Relaxed point defects in NbMg2Li3O6 (Fddd)

Each is one defect in a periodic cell, named by the atoms that it adds and removes. Nearby atoms may have rearranged, and its site needn't be the most stable one. Unless it was free, the lattice is the bulk crystal's, which may come from another functional.

Mg in place of one O atom (Li24Mg17Nb8O47, charge +1, atomic moments summing to 0.9 μB), loosely relaxed in r2SCAN:
96
Lattice="0 -4.3119 -8.872 5.8805 -8.6238 0 -5.8805 -8.6238 0" pbc="T T T"
Li 1.177 -14.977 -8.369
Li -0.81 -18.562 -8.272
Li -0.744 -9.771 -8.258
Li -3.739 -14.051 -8.212
Mg -0.896 -13.934 -8.066
Li 2.698 -13.513 -8.118
O 5.129 -11.988 -8.139
O -0.682 -11.93 -8.072
O -3.75 -11.81 -8.076
O 2.143 -11.752 -8.085
Mg -3.653 -9.799 -8.085
Mg 2.198 -9.723 -8.094
O 2.294 -7.652 -8.094
O -0.809 -7.528 -8.103
Mg -0.668 -5.411 -8.05
O 2.228 -16.383 -8.02
O -0.695 -16.046 -8.042
O 0.795 -13.954 -6.759
O 3.683 -9.579 -6.66
Nb -2.263 -16.195 -6.636
O -2.209 -14.194 -6.613
O 3.698 -14.222 -6.647
Nb -5.153 -11.884 -6.632
Nb 0.733 -11.873 -6.643
Li -2.253 -11.823 -6.583
Li 3.728 -11.724 -6.622
O 0.747 -9.885 -6.629
O -2.177 -9.61 -6.632
Nb -2.103 -7.61 -6.635
Li 0.755 -7.519 -6.625
O 0.744 -5.393 -6.634
Mg 0.737 -16.418 -6.535
Mg -0.778 -18.401 -5.167
O -0.776 -16.31 -5.214
O 2.256 -16.131 -5.229
Mg -3.699 -13.998 -5.221
Mg 2.23 -14.05 -5.233
O 2.133 -11.988 -5.214
O -0.649 -11.841 -5.205
O 5.199 -11.795 -5.196
Mg -0.727 -9.763 -5.191
O -0.792 -7.682 -5.18
O 2.286 -7.509 -5.196
O -3.689 -11.964 -5.122
Li -0.714 -5.401 -5.076
Li -0.773 -14.03 -5.021
Li -3.626 -9.902 -4.968
Li 2.187 -9.745 -5.014
Li -2.213 -11.926 -3.766
Li 3.673 -11.901 -3.784
Li 0.72 -7.551 -3.757
Li 0.728 -16.243 -3.709
O 0.802 -13.989 -3.679
O -2.279 -5.523 -3.663
Mg 0.738 -3.268 -3.653
O -2.275 -14.152 -3.645
Mg 0.73 -11.913 -3.634
O -5.227 -9.821 -3.606
O 0.655 -9.837 -3.64
O -2.14 -9.658 -3.648
O 3.714 -9.661 -3.635
Mg -2.234 -7.597 -3.64
Mg 3.667 -7.596 -3.626
O 0.79 -5.352 -3.638
Li -0.757 -14.176 -2.256
O -0.751 -16.354 -2.215
Nb 2.203 -14.091 -2.23
O 2.146 -12.071 -2.17
O -3.689 -12.032 -2.191
O -0.75 -11.757 -2.205
Li -3.701 -9.76 -2.173
Nb 5.13 -9.76 -2.185
Nb -0.756 -9.724 -2.213
Li 2.186 -9.692 -2.19
O -0.762 -7.714 -2.215
O -3.695 -7.469 -2.208
O 2.192 -7.437 -2.204
Li -0.746 -5.407 -2.22
Nb 2.191 -5.412 -2.223
O -0.766 -3.145 -2.212
O 0.768 -14.175 -0.807
O -2.272 -13.96 -0.772
Li 0.528 -12.294 -0.848
Mg -2.207 -11.892 -0.786
Mg 3.636 -11.912 -0.78
O -2.165 -9.824 -0.768
O -5.223 -9.679 -0.765
O 0.633 -9.572 -0.78
Mg 0.715 -7.545 -0.785
O 0.793 -5.49 -0.765
O -2.286 -5.363 -0.777
Mg 0.706 -16.229 -0.744
O 3.72 -9.85 -0.735
Li 3.72 -7.467 -0.699
Li 0.717 -3.291 -0.655
Li -2.231 -7.547 -0.644

Nb in place of one O atom (Li24Mg16Nb9O47, charge +1, atomic moments summing to 1.7 μB), loosely relaxed in r2SCAN:
96
Lattice="0 -4.3119 -8.872 5.8805 -8.6238 0 -5.8805 -8.6238 0" pbc="T T T"
Li -0.737 -18.378 -8.248
Li 2.218 -13.996 -8.228
Li -3.623 -13.936 -8.218
Li -0.766 -9.706 -8.206
O 2.265 -7.676 -8.163
O -0.785 -16.133 -8.089
Mg -0.722 -14.053 -8.071
O -0.683 -11.954 -8.097
O 5.219 -11.951 -8.145
O -3.732 -11.767 -8.102
O 2.122 -11.813 -8.093
Mg 2.209 -9.751 -8.118
Mg -3.676 -9.688 -8.084
Mg -0.742 -5.393 -8.142
O 2.245 -16.232 -8.03
O -0.822 -7.462 -8.038
O 0.749 -18.505 -6.662
Li 0.689 -16.261 -6.662
Nb -2.257 -16.203 -6.702
O -2.235 -14.166 -6.683
Nb -5.159 -11.907 -6.687
Li -2.217 -11.909 -6.714
Nb 0.716 -11.843 -6.663
Li 3.655 -11.843 -6.673
O 0.712 -9.837 -6.68
O 3.659 -9.603 -6.701
Li 0.704 -7.556 -6.673
O 0.736 -5.288 -6.721
O 3.654 -14.156 -6.609
O 0.692 -13.859 -6.594
O -2.219 -9.553 -6.639
Nb -2.236 -7.515 -6.619
Li -3.539 -10.02 -5.355
Mg -0.761 -18.37 -5.296
O -0.85 -16.288 -5.307
O 5.213 -11.825 -5.252
Mg -3.7 -14.058 -5.247
Mg 2.201 -13.954 -5.191
Li -0.924 -13.739 -5.218
O -3.738 -11.985 -5.245
O 2.125 -11.89 -5.225
O -0.713 -11.75 -5.222
Mg -0.754 -9.685 -5.238
O -0.821 -7.626 -5.185
O 2.25 -7.501 -5.245
O 2.212 -16.097 -5.073
Li 2.19 -9.726 -5.101
Li -0.738 -5.344 -5.073
Li 0.246 -15.438 -4.14
Li 3.669 -11.873 -3.859
Li -2.21 -11.916 -3.771
Li 0.757 -7.616 -3.816
O -2.245 -14.143 -3.707
Mg 0.734 -11.795 -3.656
O 0.582 -9.762 -3.678
O 3.708 -9.664 -3.735
Mg 3.698 -7.61 -3.695
O -2.254 -5.377 -3.657
O 0.831 -5.351 -3.673
O 0.835 -13.806 -3.637
O -2.316 -9.55 -3.552
Mg -2.069 -7.397 -3.606
Mg 0.764 -3.28 -3.645
Nb -4.482 -8.768 -3.22
O -0.466 -16.283 -2.5
Nb 5.135 -9.854 -2.372
Li -0.688 -13.951 -2.245
Nb 2.251 -13.874 -2.174
O -3.597 -12.115 -2.2
O 2.219 -11.889 -2.187
O -0.736 -11.728 -2.249
Nb -0.77 -9.698 -2.191
O -0.7 -7.692 -2.195
O 2.258 -7.49 -2.224
Nb 2.244 -5.486 -2.245
Li -0.699 -5.271 -2.177
O -0.705 -3.222 -2.156
Li 2.24 -9.707 -2.148
O -3.503 -7.254 -2.087
Li -3.589 -10.382 -1.678
O -5.07 -9.496 -1.002
Mg 0.714 -16.088 -0.791
O -2.228 -14.032 -0.798
O 0.808 -14.034 -0.777
Mg -2.082 -12.008 -0.768
O 0.642 -9.64 -0.771
Mg 0.735 -7.574 -0.783
O 0.829 -5.515 -0.797
Mg 3.683 -11.776 -0.735
O -2.107 -9.876 -0.718
O 3.747 -9.742 -0.698
O -2.259 -5.215 -0.728
Li 0.75 -11.82 -0.6
Li 3.631 -7.692 -0.589
Li -2.189 -7.495 -0.602
Li 0.682 -3.478 -0.617

Nb in place of one O atom (Li24Mg16Nb9O47, charge +3, atomic moments summing to 1.8 μB), loosely relaxed in r2SCAN:
96
Lattice="0 -4.3119 -8.872 5.8805 -8.6238 0 -5.8805 -8.6238 0" pbc="T T T"
Li 1.974 -14.414 -8.398
Li -0.809 -18.396 -8.331
Li -3.648 -14.027 -8.298
Li -0.756 -9.757 -8.289
O 2.214 -16.337 -8.224
Mg -0.81 -14.039 -8.091
O -0.691 -12.004 -8.079
O 5.132 -11.998 -8.057
O -3.827 -11.815 -8.054
O 2.109 -11.789 -8.081
Mg -3.658 -9.814 -8.147
Mg 2.174 -9.767 -8.11
O 2.247 -7.692 -8.102
O -0.788 -7.632 -8.098
Mg -0.582 -5.654 -8.088
O -0.753 -16.172 -8.015
Li 3.466 -12.947 -8.038
O 3.657 -14.274 -6.704
O -2.255 -14.226 -6.655
O 0.736 -14.008 -6.679
Nb -2.196 -7.662 -6.658
Nb 0.788 -16.33 -6.612
Nb -2.391 -16.21 -6.618
Nb -5.218 -12.005 -6.638
Li -2.263 -11.851 -6.64
Nb 0.678 -11.888 -6.646
O 0.698 -9.908 -6.638
O -2.264 -9.649 -6.635
O 3.633 -9.59 -6.616
Li 0.638 -7.785 -6.603
O 0.723 -5.334 -6.611
Li 3.627 -11.512 -6.372
O -0.838 -16.276 -5.193
Mg -3.685 -14.031 -5.183
Mg 2.249 -13.999 -5.208
O 2.113 -11.979 -5.219
O -3.813 -11.941 -5.218
O -0.694 -11.861 -5.21
O 5.185 -11.738 -5.214
Mg -0.78 -9.78 -5.181
O -0.833 -7.709 -5.187
O 2.218 -7.523 -5.173
Mg -0.793 -18.344 -5.132
O 2.157 -16.151 -5.124
Li -0.779 -14.025 -5.011
Li 2.146 -9.766 -4.971
Li -0.755 -5.568 -5.01
Li -3.641 -9.903 -4.922
Li -2.211 -11.93 -3.752
O -2.307 -14.132 -3.661
O 0.791 -13.987 -3.669
Li 3.65 -11.916 -3.714
Li 0.693 -7.628 -3.75
O -2.284 -5.547 -3.672
O 0.765 -5.346 -3.669
Li 0.71 -16.202 -3.626
Mg 0.724 -11.917 -3.642
O -5.245 -9.818 -3.612
O 0.638 -9.849 -3.646
O -2.168 -9.695 -3.635
O 3.705 -9.648 -3.607
Mg -2.228 -7.62 -3.621
Mg 3.658 -7.577 -3.608
Mg 0.689 -3.263 -3.634
Li -0.755 -13.994 -2.251
O -0.755 -16.348 -2.196
Nb 2.18 -14.085 -2.234
O 2.199 -12.067 -2.229
O -3.712 -12.043 -2.213
O -0.75 -11.795 -2.209
Li -3.703 -9.759 -2.176
Nb -0.756 -9.764 -2.206
Nb 5.118 -9.751 -2.181
Li 2.176 -9.748 -2.215
O -0.754 -7.755 -2.204
O -3.695 -7.472 -2.192
O 2.198 -7.441 -2.202
Li -0.775 -5.494 -2.221
Nb 2.14 -5.419 -2.234
O -0.766 -3.134 -2.211
Li 3.734 -7.313 -0.885
Mg 0.707 -16.221 -0.772
O 0.767 -14.153 -0.792
O -2.3 -13.971 -0.782
Li 0.698 -12.022 -0.797
Mg 3.677 -11.958 -0.805
Mg -2.229 -11.92 -0.81
O -2.158 -9.871 -0.753
O -5.212 -9.673 -0.756
O 0.632 -9.687 -0.769
Mg 0.73 -7.611 -0.785
O 0.772 -5.522 -0.781
O -2.281 -5.4 -0.793
O 3.744 -9.849 -0.679
Li -2.206 -7.566 -0.678
Li 0.704 -3.371 -0.687

Nb in place of one O atom (Li24Mg16Nb9O47, charge +5), loosely relaxed in r2SCAN:
96
Lattice="0 -4.3119 -8.872 5.8805 -8.6238 0 -5.8805 -8.6238 0" pbc="T T T"
Li 1.987 -14.428 -8.444
Li -0.769 -9.814 -8.36
Li -0.804 -18.384 -8.328
Li -3.656 -14.015 -8.345
Mg -0.83 -14.005 -8.112
O -0.684 -11.995 -8.065
O 5.133 -12.033 -8.055
O 2.11 -11.791 -8.072
Mg -3.693 -9.79 -8.108
Mg 2.185 -9.775 -8.149
O 2.211 -7.682 -8.116
O -0.782 -7.632 -8.109
Mg -0.578 -5.611 -8.123
O 2.166 -16.325 -8.008
O -0.75 -16.163 -7.994
Li 3.449 -12.967 -8.044
O -3.832 -11.803 -8.046
Nb -2.439 -16.221 -6.68
O 3.696 -14.293 -6.687
O 0.778 -14.1 -6.744
Nb -2.036 -7.664 -6.668
O -2.213 -14.256 -6.622
Nb -5.204 -12.065 -6.639
Li -2.267 -11.849 -6.636
Nb 0.688 -11.8 -6.648
O 0.692 -9.874 -6.642
O -2.266 -9.621 -6.612
O 3.65 -9.58 -6.632
Li 0.713 -7.744 -6.569
O 0.743 -5.378 -6.626
Nb 0.69 -16.152 -6.541
Li 3.639 -11.527 -6.407
O -0.731 -16.344 -5.226
O 2.159 -16.163 -5.238
Mg -3.663 -14.046 -5.172
Mg 2.296 -13.973 -5.204
O -3.807 -11.951 -5.228
O 2.107 -11.981 -5.236
O -0.685 -11.877 -5.219
O 5.186 -11.782 -5.224
O -0.828 -7.704 -5.178
O 2.245 -7.546 -5.179
Mg -0.819 -18.415 -5.129
Mg -0.8 -9.808 -5.142
Li -0.753 -5.503 -4.97
Li -0.829 -13.901 -4.941
Li -3.642 -9.895 -4.933
Li 2.159 -9.744 -4.927
O -2.298 -14.155 -3.659
O 0.8 -13.992 -3.687
Li -2.24 -11.91 -3.73
Li 3.655 -11.919 -3.706
O 0.629 -9.842 -3.652
Li 0.711 -7.63 -3.695
O -2.289 -5.559 -3.66
O 0.771 -5.364 -3.678
Li 0.716 -16.237 -3.562
Mg 0.726 -11.912 -3.638
O -5.256 -9.82 -3.636
O -2.178 -9.679 -3.637
O 3.703 -9.652 -3.619
Mg -2.237 -7.618 -3.58
Mg 3.649 -7.591 -3.592
Mg 0.692 -3.274 -3.642
O -0.758 -16.359 -2.199
Nb 2.157 -14.083 -2.223
Li -0.774 -13.986 -2.242
O -3.719 -12.05 -2.23
O 2.176 -12.06 -2.204
O -0.76 -11.794 -2.22
Li -3.703 -9.771 -2.192
Nb -0.758 -9.762 -2.202
Nb 5.124 -9.759 -2.19
Li 2.176 -9.747 -2.217
O -0.757 -7.753 -2.195
O -3.71 -7.468 -2.191
O 2.196 -7.45 -2.196
Li -0.78 -5.503 -2.225
Nb 2.133 -5.431 -2.241
O -0.767 -3.141 -2.22
Mg -2.243 -11.919 -0.856
Li 3.747 -7.303 -0.884
Mg 0.696 -16.215 -0.767
O 0.756 -14.138 -0.776
O -2.301 -13.961 -0.783
Li 0.655 -12.026 -0.813
Mg 3.663 -11.956 -0.844
O -2.167 -9.879 -0.754
O -5.209 -9.679 -0.774
O 0.624 -9.696 -0.768
Mg 0.734 -7.621 -0.785
O 0.77 -5.525 -0.784
O -2.312 -5.369 -0.764
Li 0.714 -3.364 -0.754
O 3.737 -9.886 -0.674
Li -2.227 -7.552 -0.676

Nb in place of one O atom (Li24Mg16Nb9O47, charge -1), loosely relaxed in r2SCAN:
96
Lattice="0 -4.3119 -8.872 5.8805 -8.6238 0 -5.8805 -8.6238 0" pbc="T T T"
Li -0.778 -18.556 -8.394
Li 1.203 -14.993 -8.373
O 2.25 -16.433 -8.185
O -0.633 -16.069 -8.24
Mg -3.544 -9.849 -8.185
Li -0.695 -9.69 -8.244
Li -3.753 -14.045 -8.079
Mg -0.879 -13.95 -8.078
Li 2.678 -13.503 -8.085
O -0.676 -11.954 -8.105
O 5.167 -11.894 -8.068
O -3.714 -11.823 -8.09
O 2.143 -11.737 -8.097
Mg 2.17 -9.674 -8.067
O 2.326 -7.653 -8.101
O -0.809 -7.525 -8.096
Mg -0.66 -5.401 -7.966
O 0.808 -13.936 -6.816
O 3.647 -14.267 -6.655
Nb 0.724 -11.866 -6.653
O 0.7 -9.899 -6.653
O -2.076 -9.665 -6.715
Nb 0.651 -16.811 -6.604
Nb -2.051 -16.315 -6.631
O -2.114 -14.237 -6.586
Li -2.251 -11.822 -6.622
Li 3.685 -11.671 -6.579
Nb -5.166 -11.508 -6.614
Nb -2.19 -7.685 -6.648
Li 0.832 -7.419 -6.613
O 0.742 -5.272 -6.609
O 3.441 -9.67 -6.508
Mg 2.187 -14.088 -5.263
Mg -3.683 -14.027 -5.284
O 2.214 -16.172 -5.166
O 2.105 -12.041 -5.226
O -3.738 -11.882 -5.163
O -0.665 -11.846 -5.215
O 5.145 -11.803 -5.15
Mg -0.719 -9.75 -5.209
O -0.806 -7.703 -5.196
O 2.297 -7.501 -5.154
Li -0.696 -5.319 -5.169
Mg 4.948 -9.823 -5.055
O -0.761 -16.356 -4.975
Li -0.798 -14.053 -5.023
Li 2.126 -9.559 -5.049
Li -3.676 -9.885 -4.841
Li -2.219 -11.928 -3.789
Li 3.648 -11.945 -3.781
Li 0.731 -7.489 -3.845
Li 0.723 -16.292 -3.685
O 0.79 -13.996 -3.71
Mg 0.732 -11.919 -3.665
O 0.658 -9.848 -3.659
O -2.132 -9.661 -3.659
Mg -2.192 -7.597 -3.666
O -2.285 -5.541 -3.71
O -2.274 -14.11 -3.633
Mg 3.623 -7.588 -3.617
O 0.792 -5.331 -3.635
Mg 0.699 -3.27 -3.643
O -5.227 -9.834 -3.508
O 3.659 -9.669 -3.536
Li -0.742 -14.195 -2.284
Nb 2.209 -14.108 -2.272
O 2.162 -12.087 -2.212
O -3.687 -12.011 -2.201
O -0.751 -11.757 -2.24
Nb -0.738 -9.734 -2.227
Li 2.185 -9.692 -2.19
O -0.744 -7.715 -2.233
O -3.67 -7.494 -2.215
O 2.195 -7.413 -2.18
Li -0.744 -5.415 -2.231
Nb 2.191 -5.391 -2.223
O -0.776 -3.142 -2.193
O -0.765 -16.349 -2.145
Li -3.713 -9.76 -2.113
Nb 5.115 -9.744 -2.13
O 0.766 -14.201 -0.89
Li 0.561 -12.306 -0.886
O -2.272 -13.957 -0.772
Mg -2.224 -11.877 -0.767
Mg 3.668 -11.921 -0.782
O -2.143 -9.808 -0.788
O 0.659 -9.575 -0.805
Mg 0.716 -7.536 -0.79
O 0.792 -5.479 -0.767
O -2.242 -5.383 -0.84
Mg 0.746 -16.245 -0.716
O 3.714 -9.834 -0.679
O -5.23 -9.669 -0.701
Li -2.224 -7.606 -0.654
Li 3.716 -7.445 -0.663
Li 0.749 -3.236 -0.563

Nb in place of one O atom (Li24Mg16Nb9O47, charge +2, atomic moments summing to 0.9 μB), loosely relaxed in r2SCAN:
96
Lattice="0 -4.3119 -8.872 5.8805 -8.6238 0 -5.8805 -8.6238 0" pbc="T T T"
Li 1.978 -14.413 -8.452
Li -0.802 -18.409 -8.33
Li -3.662 -14.166 -8.267
Li -0.774 -9.69 -8.267
O 2.146 -16.338 -8.244
O -0.768 -16.128 -8.214
Mg -0.808 -14.012 -8.13
O -0.681 -11.994 -8.083
O 2.114 -11.771 -8.086
Mg -3.686 -9.827 -8.128
Mg 2.193 -9.717 -8.097
O -0.853 -7.651 -8.084
O 2.287 -7.678 -8.078
Mg -0.613 -5.697 -8.059
Li 3.46 -12.949 -8.03
O 5.131 -12.022 -8.042
O -3.828 -11.827 -8.048
O 3.635 -14.274 -6.706
O 0.738 -14.032 -6.697
Nb 0.689 -11.854 -6.651
Nb -2.16 -16.225 -6.647
Nb 0.728 -16.239 -6.631
O -2.183 -14.227 -6.635
Nb -5.208 -12.035 -6.629
Li -2.259 -11.866 -6.638
O 0.709 -9.896 -6.64
O -2.271 -9.667 -6.635
O 3.678 -9.612 -6.616
Nb -2.34 -7.674 -6.632
Li 0.712 -7.714 -6.602
O 0.729 -5.378 -6.616
Li 3.642 -11.519 -6.364
Mg -3.663 -14.111 -5.208
Mg 2.248 -14.005 -5.198
O -3.806 -11.973 -5.216
O 2.112 -11.992 -5.226
O -0.683 -11.847 -5.219
O 5.192 -11.764 -5.202
Mg -0.783 -9.74 -5.201
O -0.873 -7.695 -5.2
O 2.29 -7.543 -5.198
Mg -0.765 -18.376 -5.118
O -0.75 -16.297 -5.059
O 2.177 -16.109 -5.05
Li -0.785 -13.989 -4.978
Li 2.166 -9.638 -5.002
Li -0.755 -5.631 -5.021
Li -3.659 -9.875 -4.941
Li -2.22 -11.922 -3.761
Li 0.709 -7.621 -3.793
O -2.294 -14.13 -3.654
O 0.781 -13.964 -3.661
Li 3.646 -11.918 -3.701
O 0.638 -9.823 -3.665
O 0.773 -5.369 -3.673
Li 0.712 -16.219 -3.647
Mg 0.733 -11.893 -3.649
O -5.241 -9.845 -3.593
O -2.175 -9.688 -3.649
O 3.709 -9.673 -3.603
Mg -2.234 -7.606 -3.621
Mg 3.653 -7.591 -3.623
O -2.286 -5.526 -3.648
Mg 0.687 -3.288 -3.63
O -0.764 -16.374 -2.168
Nb 2.166 -14.084 -2.223
Li -0.761 -13.992 -2.246
O 2.187 -12.063 -2.222
O -3.712 -12.045 -2.218
O -0.764 -11.774 -2.245
Li -3.709 -9.763 -2.178
Nb -0.767 -9.752 -2.226
Nb 5.112 -9.767 -2.165
Li 2.169 -9.733 -2.226
O -0.762 -7.735 -2.211
O -3.704 -7.47 -2.178
O 2.2 -7.442 -2.2
Li -0.781 -5.491 -2.216
Nb 2.148 -5.42 -2.237
O -0.776 -3.153 -2.202
Li 3.724 -7.316 -0.881
Mg 0.703 -16.245 -0.757
O 0.749 -14.169 -0.786
O -2.293 -13.979 -0.791
Li 0.654 -12.026 -0.784
Mg 3.665 -11.967 -0.785
Mg -2.24 -11.907 -0.804
O -2.174 -9.834 -0.78
O 0.63 -9.653 -0.795
Mg 0.721 -7.588 -0.792
O 0.777 -5.509 -0.779
O -2.306 -5.402 -0.777
O 3.719 -9.858 -0.677
O -5.228 -9.703 -0.735
Li -2.226 -7.572 -0.679
Li 0.707 -3.379 -0.642

Nb in place of one O atom (Li24Mg16Nb9O47, charge +4, atomic moments summing to 0.9 μB), loosely relaxed in r2SCAN:
96
Lattice="0 -4.3119 -8.872 5.8805 -8.6238 0 -5.8805 -8.6238 0" pbc="T T T"
Li 1.958 -14.42 -8.374
Li -0.826 -18.439 -8.34
Li -3.644 -14.026 -8.303
Li -0.753 -9.839 -8.312
O 2.243 -16.335 -8.074
Mg -0.816 -14.018 -8.091
O -0.692 -11.988 -8.078
O 5.135 -12 -8.054
O -3.823 -11.801 -8.051
O 2.111 -11.791 -8.081
Mg -3.646 -9.805 -8.138
Mg 2.17 -9.774 -8.117
O 2.227 -7.688 -8.1
O -0.76 -7.616 -8.105
Mg -0.566 -5.598 -8.108
O -0.747 -16.181 -8.008
Li 3.458 -12.956 -8.032
O 3.704 -14.279 -6.691
O -2.255 -14.235 -6.655
O 0.736 -13.994 -6.681
Nb -2.038 -7.655 -6.671
Nb 0.7 -16.345 -6.625
Nb -2.433 -16.209 -6.615
Nb -5.204 -12.008 -6.634
Li -2.252 -11.86 -6.636
Nb 0.689 -11.891 -6.643
O 0.7 -9.904 -6.63
O -2.237 -9.625 -6.633
O 3.637 -9.582 -6.622
Li 0.715 -7.816 -6.597
O 0.731 -5.325 -6.616
Li 3.636 -11.51 -6.382
O 2.174 -16.17 -5.281
O -0.84 -16.277 -5.209
Mg -3.684 -14.021 -5.175
Mg 2.252 -14.013 -5.228
O 2.12 -11.982 -5.217
O -3.808 -11.93 -5.22
O -0.693 -11.872 -5.21
O 5.19 -11.744 -5.215
Mg -0.775 -9.819 -5.163
O -0.82 -7.706 -5.182
O 2.197 -7.527 -5.172
Mg -0.806 -18.359 -5.121
Li -0.785 -14.002 -5.01
Li 2.141 -9.788 -4.963
Li -0.758 -5.487 -4.992
Li -3.643 -9.879 -4.93
O -2.313 -14.139 -3.662
O 0.795 -14.001 -3.676
Li -2.217 -11.934 -3.747
Li 3.641 -11.902 -3.721
Li 0.704 -7.624 -3.71
O -2.293 -5.567 -3.679
O 0.761 -5.343 -3.671
Li 0.693 -16.205 -3.607
Mg 0.719 -11.924 -3.642
O 0.635 -9.853 -3.642
O -5.252 -9.804 -3.614
O -2.167 -9.68 -3.642
O 3.698 -9.646 -3.606
Mg -2.236 -7.624 -3.599
Mg 3.646 -7.578 -3.599
Mg 0.691 -3.255 -3.631
Li -0.769 -14.005 -2.25
O -0.764 -16.344 -2.194
Nb 2.173 -14.086 -2.236
O 2.181 -12.065 -2.21
O -3.718 -12.041 -2.215
O -0.76 -11.798 -2.211
Li -3.707 -9.756 -2.18
Nb -0.759 -9.767 -2.201
Li 2.167 -9.741 -2.214
Nb 5.116 -9.747 -2.182
O -0.756 -7.756 -2.201
O -3.707 -7.475 -2.206
O 2.188 -7.443 -2.202
Li -0.777 -5.497 -2.222
Nb 2.131 -5.418 -2.233
O -0.772 -3.129 -2.213
Li 3.719 -7.315 -0.879
Mg 0.706 -16.214 -0.772
O 0.771 -14.145 -0.786
O -2.306 -13.968 -0.781
Li 0.669 -12.034 -0.828
Mg -2.242 -11.921 -0.821
Mg 3.661 -11.948 -0.828
O -5.206 -9.668 -0.765
O 0.627 -9.697 -0.763
Mg 0.73 -7.616 -0.783
O 0.767 -5.523 -0.781
O -2.288 -5.379 -0.788
O -2.16 -9.874 -0.75
O 3.745 -9.863 -0.666
Li -2.211 -7.572 -0.675
Li 0.719 -3.355 -0.721

Nb in place of one O atom (Li24Mg16Nb9O47, charge +6, atomic moments summing to 0.5 μB), relaxed in r2SCAN:
96
Lattice="0 -4.3119 -8.872 5.8805 -8.6238 0 -5.8805 -8.6238 0" pbc="T T T"
Li 2.022 -14.421 -8.496
Li -0.838 -18.416 -8.384
Li -3.659 -14.055 -8.371
Li -0.755 -9.796 -8.378
Mg -3.622 -9.818 -8.157
Mg 2.203 -9.769 -8.16
Mg -0.861 -13.969 -8.128
O -0.679 -11.979 -8.052
O 5.14 -12.032 -8.053
O 2.103 -11.795 -8.06
O 2.223 -7.686 -8.114
O -0.81 -7.649 -8.104
Mg -0.598 -5.642 -8.141
O 2.115 -16.36 -7.997
O -0.726 -16.167 -8.004
Li 3.458 -12.954 -8.046
O -3.847 -11.797 -8.025
Nb -2.436 -16.225 -6.669
O 3.669 -14.303 -6.707
O 0.75 -14.107 -6.693
O 3.697 -9.582 -6.655
Nb 0.691 -16.036 -6.587
O -2.204 -14.266 -6.625
Nb -5.207 -12.15 -6.638
Li -2.268 -11.845 -6.622
Nb 0.688 -11.74 -6.64
O 0.693 -9.837 -6.632
O -2.308 -9.622 -6.595
Nb -2.047 -7.667 -6.64
Li 0.712 -7.749 -6.575
O 0.73 -5.425 -6.624
Li 3.646 -11.517 -6.412
O -0.714 -16.345 -5.251
O 2.15 -16.147 -5.252
Mg -3.647 -14.059 -5.158
Mg 2.318 -13.951 -5.186
O -3.815 -11.957 -5.238
O 2.107 -11.967 -5.238
O -0.683 -11.868 -5.216
O 5.203 -11.753 -5.247
O -0.833 -7.705 -5.173
O 2.252 -7.557 -5.178
Mg -0.847 -18.398 -5.1
Mg -0.814 -9.805 -5.123
Li -0.835 -13.879 -4.919
Li -3.626 -9.905 -4.887
Li 2.151 -9.736 -4.903
Li -0.752 -5.535 -4.932
O -2.294 -14.157 -3.656
O 0.802 -13.986 -3.687
Li -2.236 -11.915 -3.717
Li 3.648 -11.904 -3.691
O -5.26 -9.812 -3.656
Li 0.711 -7.636 -3.677
O -2.286 -5.561 -3.654
O 0.773 -5.367 -3.684
Li 0.716 -16.244 -3.58
Mg 0.727 -11.906 -3.634
O 0.627 -9.837 -3.646
O -2.181 -9.679 -3.626
O 3.696 -9.646 -3.611
Mg -2.243 -7.622 -3.564
Mg 3.65 -7.587 -3.582
Mg 0.694 -3.271 -3.647
O -0.754 -16.36 -2.201
Nb 2.15 -14.084 -2.23
Li -0.78 -13.99 -2.245
O -3.72 -12.051 -2.235
O 2.175 -12.063 -2.197
O -0.758 -11.792 -2.219
Li -3.698 -9.773 -2.187
Nb -0.753 -9.764 -2.197
Nb 5.132 -9.756 -2.192
Li 2.179 -9.736 -2.219
O -0.758 -7.755 -2.187
O -3.714 -7.466 -2.188
O 2.192 -7.449 -2.194
Li -0.781 -5.506 -2.221
Nb 2.128 -5.431 -2.242
O -0.762 -3.135 -2.232
Mg 3.678 -11.964 -0.861
Mg -2.246 -11.92 -0.863
Li 3.74 -7.312 -0.901
Mg 0.697 -16.217 -0.766
O -2.297 -13.965 -0.791
Li 0.652 -12.037 -0.822
O -2.174 -9.878 -0.756
O -5.211 -9.686 -0.772
Mg 0.733 -7.616 -0.781
O 0.776 -5.521 -0.779
O -2.293 -5.372 -0.781
Li 0.715 -3.373 -0.763
O 0.771 -14.141 -0.748
O 3.737 -9.889 -0.679
O 0.615 -9.691 -0.748
Li -2.213 -7.559 -0.702
